Computed properties of Na2CdGeSeS3 (Cm)

This crystal was modelled from K2CdGeSe4 (I-42m; itself a constructed crystal) by replacing K by Na, then replacing 75% of the Se by S in an ordered pattern.

The geometry is from PBEsol (420 eV cutoff) under symmetry constraints. Single-point runs followed with the hybrid HSE06 and the hybrid DD-RSH-CAM. Values from r2SCAN follow a separate relaxation.

Computing times, on virtual CPUs of a shared AMD EPYC server
Method | k-points | One run
PBEsol | 5×5×5 | 53 s on 1 CPU
r2SCAN | 5×5×5 | 42 s on 1 CPU
HSE06 | 3×3×3 | 54 s on 1 CPU
DD-RSH-CAM | 3×3×3 | 80 s on 1 CPU
One run is the wall time to compute the 8-atom cell from scratch, at fixed geometry with those k-points, plus any analysis of its bands, orbitals and charges, which differs between methods. One run of DD-RSH-CAM leaves out the run for its permittivity.

The formation energy's elemental references include the S8 molecule. DD-RSH-CAM is a range-separated dielectric-dependent hybrid on PBE, with full exact exchange at short range and a share 1/ε∞ at long range. Its range is here the published mean, and isn't fitted. By the cell's electronic permittivity in r2SCAN, 1/ε∞ is 19.0%.

data_Na2CdGeSeS3
_symmetry_space_group_name_H-M 'Cm'
_symmetry_Int_Tables_number 8
_cell_length_a 6.515
_cell_length_b 10.238
_cell_length_c 6.017
_cell_angle_alpha 90
_cell_angle_beta 120.97
_cell_angle_gamma 90
loop_
_atom_site_label
_atom_site_fract_x
_atom_site_fract_y
_atom_site_fract_z
Na1 0.2569 0.2601 0.5065
Ge1 0.501 0 0.9961
Se1 0.1024 0 0.6354
S1 0.2094 0.3264 0.9962
S2 0.4573 0 0.3421
Cd1 0.0066 0 0.0209

Ge has 3 S at 2.24 and 1 Se at 2.38 Å.

Property | PBEsol | HSE06 | r2SCAN | DD-RSH-CAM
Band gap (eV) | 1.95 | 3.03 | 2.49 | 3.65
Formation energy (eV/atom) | −0.762 | n/a | −0.914 | n/a
Volume per atom (Å³) | 21.50 | n/a | 22.16 | n/a
Mean static permittivity | 14.6 | n/a | 14.6 | n/a
Bulk modulus (GPa) | 31 | n/a | 31 | n/a
Harmonic-mean electron mass (m_e) | 0.473 | n/a | 0.508 | n/a

In PBEsol the gap is direct; the valence edge is mainly S p and Se p; the conduction edge is mainly S p and Ge s.

At 0 K, PBEsol finds no imaginary vibration at the zone centre. Its PBEsol energy of mixing from Na2CdGeSe4 and Na2CdGeS4 in the I-42m structure is +4 meV/atom.